Relaxed surfaces of ScInSe2 (R-3m)

Miller indices refer to the conventional cell with roughly a = 3.9 Å, c = 23.0 Å. A slab's termination, or an adsorbate's site, needn't be the most stable one. Unless it was free, the lattice is the bulk crystal's, which may come from another functional.

A (0001) slab (4 In, 4 Sc and 8 Se atoms), relaxed in r2SCAN:
16
Lattice="3.9234 0 0 0 6.7956 0 0 0 30.2024" pbc="T T F"
In 0 0.071 7.696
Se 0 2.256 9.608
Se 1.962 5.689 9.575
Sc 1.962 1.16 11.091
Sc 0 4.502 11.128
Se 1.962 3.416 12.619
Se 0 6.773 12.638
In 1.962 5.642 14.628
In 0 2.287 15.574
Se 1.962 1.155 17.564
Se 0 4.512 17.583
Sc 1.962 3.426 19.075
Sc 0 6.768 19.111
Se 0 2.24 20.628
Se 1.962 5.672 20.595
In 1.962 1.061 22.507

A (0001) slab (2 In, 2 Sc and 4 Se atoms), relaxed in r2SCAN with the first 3 atoms held:
8
Lattice="3.9234 0 0 -1.9617 3.3978 0 0 0 27.8971" pbc="T T F"
Sc 1.962 1.133 11.276
Se 0 0 12.796
In 0 2.265 15.101
In 0 0 7.583
Se 0 2.265 9.665
Se 1.962 1.133 16.991
Sc 0 0 18.721
Se 0 2.265 20.027
